Relaxed structures: F-43m InP(110) on P63/mmc MoSe2(0001)

4 cells of InP(110) on 10 of MoSe2(0001), with [001] along [1-100]; the film is strained by −0.6% and −2.6% in the plane and +1.5% along its normal. The learned potential PET-MAD placed the film on the substrate, for up to three pairs of terminations. DFT then relaxed up to 6 Å on each side of the interface, with the rest of the substrate held and the rest of the film rigid, and the same atoms of each slab alone.

The interface (44 In, 40 Mo, 44 P and 80 Se atoms), relaxed in r2SCAN+rVV10:
208
Lattice="0 5.733 0 -16.5498 0 0 0 0 61.44" pbc="T T F"
Se -14.89 0.955 6.932
Se -11.58 0.955 6.932
Se -8.27 0.955 6.932
Se -4.96 0.955 6.932
Se -1.65 0.955 6.932
Se -16.545 3.822 6.932
Se -13.235 3.822 6.932
Se -9.925 3.822 6.932
Se -6.615 3.822 6.932
Se -3.305 3.822 6.932
Mo -16.547 1.91 8.587
Mo -13.237 1.91 8.587
Mo -9.927 1.91 8.587
Mo -6.617 1.91 8.587
Mo -3.307 1.91 8.587
Mo -14.892 4.777 8.587
Mo -11.582 4.777 8.587
Mo -8.272 4.777 8.587
Mo -4.962 4.777 8.587
Mo -1.652 4.777 8.587
Se -14.892 0.954 10.236
Se -11.582 0.954 10.236
Se -8.273 0.954 10.236
Se -4.963 0.954 10.236
Se -1.653 0.954 10.236
Se -16.547 3.821 10.236
Se -13.237 3.821 10.236
Se -9.928 3.821 10.236
Se -6.617 3.821 10.236
Se -3.308 3.821 10.236
Se -13.24 1.911 13.52
Se -9.93 1.911 13.52
Se -6.62 1.911 13.52
Se -3.31 1.911 13.52
Se 0 1.911 13.52
Se -14.895 4.777 13.52
Se -11.585 4.777 13.52
Se -8.275 4.777 13.52
Se -4.965 4.777 13.52
Se -1.655 4.777 13.52
Mo -14.895 0.956 15.18
Mo -11.585 0.956 15.18
Mo -8.275 0.956 15.18
Mo -4.965 0.956 15.18
Mo -1.655 0.956 15.18
Mo -13.24 3.822 15.18
Mo -9.93 3.822 15.18
Mo -6.62 3.822 15.18
Mo -3.31 3.822 15.18
Mo 0 3.822 15.18
Se -13.24 1.911 16.839
Se -9.93 1.911 16.839
Se -6.62 1.911 16.839
Se -3.31 1.911 16.839
Se 0 1.911 16.839
Se -14.895 4.777 16.839
Se -11.585 4.777 16.839
Se -8.275 4.777 16.839
Se -4.965 4.777 16.839
Se -1.655 4.777 16.839
Se -14.895 0.956 20.083
Se -11.585 0.956 20.083
Se -8.275 0.956 20.083
Se -4.965 0.956 20.083
Se -1.655 0.956 20.083
Se -13.24 3.822 20.083
Se -9.93 3.822 20.083
Se -6.62 3.822 20.083
Se -3.31 3.822 20.083
Se 0 3.822 20.083
Mo -13.24 1.911 21.743
Mo -9.93 1.911 21.743
Mo -6.62 1.911 21.743
Mo -3.31 1.911 21.743
Mo 0 1.911 21.743
Mo -14.895 4.777 21.743
Mo -11.585 4.777 21.743
Mo -8.275 4.777 21.743
Mo -4.965 4.777 21.743
Mo -1.655 4.777 21.743
Se -14.895 0.956 23.402
Se -11.585 0.956 23.402
Se -8.275 0.956 23.402
Se -4.965 0.956 23.402
Se -1.655 0.956 23.402
Se -13.24 3.822 23.402
Se -9.93 3.822 23.402
Se -6.62 3.822 23.402
Se -3.31 3.822 23.402
Se 0 3.822 23.402
Se -13.25 1.915 26.611
Se -9.94 1.905 26.594
Se -6.623 1.904 26.592
Se -3.311 1.913 26.608
Se -0.005 1.92 26.619
Se -8.281 4.748 26.614
Se -14.902 4.779 26.627
Se -11.595 4.763 26.619
Se -4.966 4.758 26.618
Se -1.658 4.776 26.626
Mo -8.28 0.942 28.238
Mo -4.972 0.95 28.25
Mo -14.9 0.967 28.272
Mo -11.589 0.953 28.254
Mo -1.662 0.964 28.27
Mo -13.248 3.815 28.282
Mo -9.938 3.8 28.275
Mo -6.624 3.798 28.275
Mo -3.313 3.812 28.281
Mo -0.005 3.822 28.285
Se -13.231 1.9 29.931
Se -9.923 1.88 29.906
Se -6.635 1.877 29.903
Se -3.332 1.895 29.926
Se -0.008 1.908 29.942
Se -14.901 4.796 29.927
Se -11.593 4.783 29.925
Se -8.281 4.772 29.921
Se -4.968 4.78 29.925
Se -1.66 4.794 29.927
P -14.585 3.151 32.956
P -10.454 3.152 32.984
P -6.29 3.153 32.99
P -2.151 3.151 32.96
In -8.372 4.416 33.544
In -12.518 4.426 33.563
In -4.222 4.424 33.559
In -0.094 4.426 33.576
In -10.434 1.946 35.23
In -6.304 1.945 35.233
In -14.573 1.954 35.22
In -2.168 1.953 35.221
P -12.509 0.49 35.316
P -8.37 0.479 35.307
P -4.231 0.487 35.315
P -0.095 0.495 35.319
P -14.576 3.326 37.387
P -10.438 3.325 37.391
P -6.301 3.326 37.392
P -2.163 3.326 37.388
In -12.507 4.788 37.43
In -8.37 4.789 37.427
In -4.231 4.788 37.429
In -0.095 4.789 37.431
P -12.507 0.484 39.52
P -8.37 0.484 39.52
P -4.232 0.484 39.52
P -0.095 0.484 39.52
In -14.576 1.939 39.521
In -10.438 1.939 39.521
In -6.301 1.939 39.521
In -2.164 1.939 39.521
P -14.576 3.351 41.633
P -10.438 3.351 41.633
P -6.301 3.351 41.633
P -2.163 3.351 41.633
In -12.507 4.806 41.633
In -8.37 4.806 41.633
In -4.232 4.806 41.633
In -0.095 4.806 41.633
P -12.507 0.484 43.745
P -8.37 0.484 43.745
P -4.232 0.484 43.745
P -0.095 0.484 43.745
In -14.576 1.939 43.746
In -10.438 1.939 43.746
In -6.301 1.939 43.746
In -2.164 1.939 43.746
P -14.576 3.351 45.858
P -10.438 3.351 45.858
P -6.301 3.351 45.858
P -2.163 3.351 45.858
In -12.507 4.806 45.858
In -8.37 4.806 45.858
In -4.232 4.806 45.858
In -0.095 4.806 45.858
P -12.507 0.484 47.971
P -8.37 0.484 47.971
P -4.232 0.484 47.971
P -0.095 0.484 47.971
In -14.576 1.939 47.971
In -10.438 1.939 47.971
In -6.301 1.939 47.971
In -2.164 1.939 47.971
In -12.506 4.785 50.048
In -8.368 4.785 50.048
In -4.231 4.785 50.048
In -0.094 4.785 50.048
P -14.575 3.32 50.106
P -10.438 3.32 50.106
P -6.3 3.32 50.106
P -2.163 3.32 50.106
P -12.506 0.478 52.164
P -8.369 0.478 52.164
P -4.231 0.478 52.164
P -0.094 0.478 52.164
In -14.575 1.931 52.272
In -10.437 1.931 52.272
In -6.3 1.931 52.272
In -2.162 1.931 52.272
In -12.51 4.388 53.877
In -8.373 4.388 53.877
In -4.235 4.388 53.877
In -0.098 4.388 53.877
P -14.578 3.152 54.54
P -10.441 3.152 54.54
P -6.303 3.152 54.54
P -2.166 3.152 54.54

The strained slab of F-43m InP(110) alone (44 In and 44 P atoms), relaxed in r2SCAN+rVV10:
88
Lattice="0 5.733 0 -16.5498 0 0 0 0 35.84" pbc="T T F"
P -14.579 3.134 7.114
P -10.441 3.134 7.114
P -6.304 3.134 7.114
P -2.167 3.134 7.114
In -12.51 4.375 7.778
In -8.373 4.375 7.778
In -4.235 4.375 7.778
In -0.098 4.375 7.779
In -14.578 1.93 9.379
In -10.441 1.93 9.379
In -6.303 1.93 9.379
In -2.166 1.93 9.379
P -12.509 0.468 9.501
P -8.372 0.468 9.501
P -4.234 0.468 9.501
P -0.097 0.469 9.501
P -14.578 3.306 11.556
P -10.44 3.306 11.556
P -6.303 3.306 11.556
P -2.165 3.306 11.556
In -12.509 4.771 11.613
In -8.372 4.771 11.613
In -4.234 4.771 11.613
In -0.097 4.771 11.613
P -12.509 0.472 13.695
P -8.372 0.472 13.695
P -4.234 0.472 13.695
P -0.097 0.472 13.695
In -14.578 1.926 13.695
In -10.441 1.926 13.695
In -6.303 1.926 13.695
In -2.166 1.926 13.695
P -14.578 3.338 15.807
P -10.441 3.338 15.807
P -6.303 3.338 15.807
P -2.166 3.338 15.807
In -12.509 4.793 15.808
In -8.372 4.793 15.808
In -4.234 4.793 15.808
In -0.097 4.793 15.808
P -12.509 0.472 17.92
P -8.372 0.472 17.92
P -4.234 0.472 17.92
P -0.097 0.472 17.92
In -14.578 1.926 17.92
In -10.441 1.926 17.92
In -6.303 1.926 17.92
In -2.166 1.926 17.92
P -14.578 3.338 20.032
P -10.441 3.338 20.032
P -6.303 3.338 20.032
P -2.166 3.338 20.032
In -12.509 4.793 20.033
In -8.372 4.793 20.033
In -4.234 4.793 20.033
In -0.097 4.793 20.033
P -12.509 0.472 22.145
P -8.372 0.472 22.145
P -4.234 0.472 22.145
P -0.097 0.472 22.145
In -14.578 1.926 22.145
In -10.441 1.926 22.145
In -6.303 1.926 22.145
In -2.166 1.926 22.145
In -12.508 4.772 24.222
In -8.371 4.772 24.222
In -4.233 4.772 24.222
In -0.096 4.772 24.222
P -14.577 3.307 24.28
P -10.44 3.307 24.28
P -6.303 3.307 24.28
P -2.165 3.307 24.28
P -12.508 0.466 26.338
P -8.371 0.466 26.338
P -4.234 0.466 26.338
P -0.096 0.466 26.338
In -14.577 1.919 26.447
In -10.439 1.919 26.447
In -6.302 1.919 26.447
In -2.164 1.919 26.447
In -12.512 4.375 28.052
In -8.375 4.375 28.052
In -4.237 4.375 28.052
In -0.1 4.375 28.052
P -14.58 3.139 28.715
P -10.443 3.139 28.715
P -6.305 3.139 28.715
P -2.168 3.139 28.715
